Relaxed structures from a DFT study of the aqueous cleavage of the Si-N bond of Si(NH2)3-N(SiH3)2 (a cluster model of silicon nitride) by water (helped by HF); 3 further explicit waters

They can include metastable forms and fragments. Learned potentials proposed many of the starting structures.

The reactants' complex (1 F, 21 H, 4 N, 4 O and 3 Si atoms, singlet), relaxed in B3LYP-D4 in a continuum of water:
33
pbc="F F F"
N 1.25 -2.041 0.636
Si 0.599 -0.862 -0.412
N -0.747 -0.151 0.603
N 1.778 0.301 -0.736
N -0.137 -1.337 -1.89
Si -1.472 -2.47 -1.921
Si 0.526 -0.829 -3.43
O -1.845 1.391 4.074
F 0.311 1.338 2.568
O 2.313 -0.398 2.888
O -1.494 2.143 -0.925
O 0.285 3.284 0.822
H 2.03 -2.603 0.294
H 0.611 -2.637 1.164
H -1.446 -0.82 0.944
H -0.355 0.36 1.44
H 1.613 1.098 -1.347
H 2.481 0.518 -0.032
H -1.811 -2.795 -0.514
H -1.097 -3.712 -2.639
H -2.653 -1.874 -2.59
H 1.895 -1.353 -3.647
H 0.552 0.65 -3.538
H -0.373 -1.382 -4.473
H -1.033 1.382 3.503
H -2.574 1.556 3.458
H -1.241 0.58 0.044
H 2.06 -1.021 2.174
H 1.607 0.291 2.84
H -0.851 2.644 -0.362
H -1.071 2.077 -1.794
H -0.028 4.086 1.264
H 0.317 2.587 1.533

The products' complex (1 F, 21 H, 4 N, 4 O and 3 Si atoms, singlet), relaxed in B3LYP-D4 in a continuum of water:
33
pbc="F F F"
N -2.513 -0.154 0.964
Si -1.603 -0.533 -0.754
N -3.097 -1.02 -1.438
N -0.718 -0.952 -2.468
N 2.129 -0.007 -0.017
Si 2.382 1.473 -0.889
Si 3.312 -1.208 0.394
O -1.026 1.018 -0.9
F -0.569 -1.301 2.535
O 0.877 0.825 2.566
O -0.914 2.505 1.397
O -0.544 -1.587 -0.022
H -1.869 -0.345 1.755
H -2.851 0.808 1.049
H -3.989 -0.97 -0.956
H -3.213 -1.307 -2.406
H -1.064 -0.378 -3.243
H -0.84 -1.931 -2.744
H 1.675 2.611 -0.254
H 1.937 1.382 -2.304
H 3.841 1.741 -0.865
H 3.652 -2.117 -0.735
H 4.554 -0.52 0.821
H 2.784 -2.04 1.503
H 0.324 -0.011 2.62
H -1.021 1.597 -0.101
H 0.291 -0.792 -2.418
H -3.322 -0.763 1.12
H 1.45 0.657 1.791
H -0.475 3.354 1.241
H -0.52 -1.575 0.979
H 1.184 -0.407 -0.098
H -0.242 1.95 1.878

An intermediate (1 F, 21 H, 4 N, 4 O and 3 Si atoms, singlet), relaxed in B3LYP-D4 in a continuum of water:
33
pbc="F F F"
N -2.309 0.922 0.528
Si -0.44 0.346 0.192
N -1.086 -0.363 -1.582
N 1.37 -0.236 -0.262
N 0.085 1.001 1.808
Si 0.494 2.671 1.931
Si 0.189 -0.099 3.131
O 1.906 -0.28 -4.247
F 1.057 -1.955 -2.439
O -0.081 1.844 -0.618
O 0.119 -3.45 -0.53
O -0.836 -1.191 0.86
H -2.975 0.779 -0.237
H -2.361 1.915 0.775
H -1.318 0.374 -2.253
H -1.921 -0.946 -1.476
H 1.429 -0.861 -1.089
H 1.792 -0.743 0.519
H -0.61 3.587 1.531
H 0.775 2.985 3.362
H 1.716 3.074 1.186
H 0.757 0.632 4.302
H 1.112 -1.243 2.894
H -1.113 -0.644 3.6
H -2.677 0.402 1.33
H 1.666 -0.64 -5.112
H 1.967 0.572 -0.448
H -0.807 2.294 -1.068
H -0.373 -0.963 -2.037
H 0.858 -3.884 -0.08
H 0.528 -2.959 -1.295
H 1.577 -0.95 -3.589
H -0.49 -1.991 0.411

An intermediate (1 F, 21 H, 4 N, 4 O and 3 Si atoms, singlet), relaxed in B3LYP-D4 in a continuum of water:
33
pbc="F F F"
N 0.756 2.349 1.335
Si 0.045 0.527 0.929
N 0.282 0.123 2.574
N -0.529 -1.323 0.59
N -1.522 1.193 0.463
Si -2.751 1.27 1.684
Si -1.741 1.794 -1.149
O 1.137 0.501 -0.31
F 1.731 -1.577 -1.747
O -0.767 -2.109 -2.359
O 3.646 -1.093 -3.473
O 1.97 -3.003 0.444
H 0.735 2.947 0.504
H 0.224 2.84 2.06
H 0.633 0.766 3.277
H 0.108 -0.798 2.963
H -0.836 -1.476 -0.382
H -1.313 -1.597 1.188
H -3.013 -0.072 2.269
H -4.007 1.774 1.078
H -2.371 2.176 2.8
H -0.768 2.876 -1.459
H -3.111 2.342 -1.283
H -1.556 0.732 -2.171
H 2.923 -1.256 -2.812
H 1.319 -0.315 -0.849
H 0.229 -2.007 0.75
H 1.733 2.327 1.646
H -1.115 -1.335 -2.825
H 3.926 -0.18 -3.312
H 0.197 -1.913 -2.226
H 1.856 -3.942 0.239
H 1.952 -2.542 -0.435

An intermediate (1 F, 21 H, 4 N, 4 O and 3 Si atoms, singlet), relaxed in B3LYP-D4 in a continuum of water:
33
pbc="F F F"
N 1.062 -1.051 0.252
Si 0.896 0.651 0.101
N 2.733 0.69 -0.751
N 1.431 1.914 1.133
N 0.149 1.165 -1.418
Si -0.244 2.842 -1.598
Si -0.092 -0.009 -2.665
O -2.011 -3.1 0.656
F -0.717 -0.126 3.287
O -0.707 0.638 1.015
O -0.617 -2.679 2.951
O -2.83 -0.594 0.014
H 1.891 -1.578 -0.004
H 0.397 -1.613 0.773
H 2.81 0.05 -1.546
H 3.485 0.439 -0.1
H 2.371 2.293 1.152
H 0.84 2.309 1.857
H 0.968 3.702 -1.669
H -1.076 3.342 -0.475
H -1.006 3.03 -2.858
H -1.12 -1.026 -2.323
H -0.532 0.683 -3.903
H 1.165 -0.743 -2.973
H -1.496 -2.978 1.498
H -2.725 -3.714 0.882
H 2.956 1.622 -1.112
H -0.706 0.311 2.036
H -1.491 0.209 0.565
H -0.624 -1.69 3.112
H 0.318 -2.915 2.857
H -2.895 -0.539 -0.951
H -2.585 -1.538 0.203

An intermediate (1 F, 21 H, 4 N, 4 O and 3 Si atoms, singlet), relaxed in B3LYP-D4 in a continuum of water:
33
pbc="F F F"
N 0.67 -1.414 0.65
Si 0.644 0.228 0.045
N 2.19 -0.33 -1.206
N 1.719 1.477 0.612
N -0.394 0.541 -1.348
Si -0.629 -0.512 -2.705
Si -1.34 2.003 -1.344
O -1.689 -2.748 -0.089
F -0.145 0.926 3.555
O -0.588 0.743 1.234
O 2.622 0.538 3.175
O -2.95 -0.609 1.044
H 1.465 -2.017 0.446
H 0.433 -1.51 1.636
H 3.06 -0.452 -0.678
H 2.383 0.38 -1.92
H 2.502 1.785 0.041
H 1.283 2.289 1.046
H 0.019 -1.82 -2.453
H -0.047 0.051 -3.954
H -2.077 -0.731 -2.955
H -1.649 2.328 -2.763
H -2.641 1.876 -0.639
H -0.589 3.135 -0.752
H -0.801 -2.343 0.12
H -1.739 -3.546 0.458
H 2.041 -1.213 -1.704
H -0.341 0.848 2.502
H -1.459 0.275 1.155
H 1.726 0.608 3.558
H 2.458 0.823 2.242
H -3.519 -0.18 0.387
H -2.616 -1.431 0.604

An intermediate (1 F, 21 H, 4 N, 4 O and 3 Si atoms, singlet), relaxed in B3LYP-D4 in a continuum of water:
33
pbc="F F F"
N 1.105 -1.377 0.576
Si -0.48 -0.207 0.308
N -1.829 1.008 0.162
N -0.076 0.601 2.103
N -0.669 -0.896 -1.377
Si 0.141 -0.18 -2.72
Si -1.683 -2.28 -1.549
O 0.781 1.015 -0.32
F 3.052 1.128 0.331
O -0.649 3.316 -0.503
O 2.835 0.271 2.793
O -1.354 -1.489 1.103
H 1.642 -1.234 1.438
H 0.788 -2.349 0.587
H -2.357 1.174 1.021
H -2.51 0.728 -0.544
H -0.16 1.621 2.073
H -0.741 0.269 2.807
H -0.269 -0.891 -3.963
H -0.193 1.253 -2.937
H 1.625 -0.29 -2.66
H -1.153 -3.513 -0.905
H -1.807 -2.604 -2.998
H -3.073 -2.075 -1.058
H 3.42 -0.488 2.936
H 0.438 1.936 -0.432
H 0.866 0.408 2.473
H 1.775 -1.298 -0.194
H -1.249 2.517 -0.285
H 3.033 0.59 1.872
H -0.828 3.526 -1.432
H 1.847 1.066 -0.017
H -2.268 -1.257 1.31

An intermediate (1 F, 21 H, 4 N, 4 O and 3 Si atoms, singlet), relaxed in B3LYP-D4 in a continuum of water:
33
pbc="F F F"
N -0.861 -0.416 -1.739
Si 0.861 0.101 -0.951
N 2.394 0.53 -0.145
N 1.663 -0.193 -2.754
N -0.137 0.426 0.78
Si 0.907 0.058 2.193
Si -0.865 2.068 0.847
O 1.013 -1.602 -0.605
F -2.511 -0.948 0.446
O -3.66 -0.245 2.672
O -0.992 -3.115 0.555
O 0.448 1.721 -1.439
H -1.239 0.32 -2.34
H -0.775 -1.26 -2.313
H 3.173 -0.124 -0.191
H 2.764 1.472 -0.263
H 1.028 -0.026 -3.54
H 2.026 -1.145 -2.862
H 1.753 -1.134 2.026
H -0.058 -0.246 3.288
H 1.655 1.264 2.601
H -1.91 2.227 -0.179
H 0.169 3.119 0.838
H -1.532 2.132 2.178
H -3.109 0.471 3.019
H 1.824 -1.849 -0.141
H 2.455 0.441 -2.889
H -1.587 -0.631 -1.026
H -3.219 -0.509 1.817
H -0.226 -2.658 0.138
H 1.176 2.355 -1.42
H -0.964 -0.212 0.818
H -1.664 -2.391 0.58
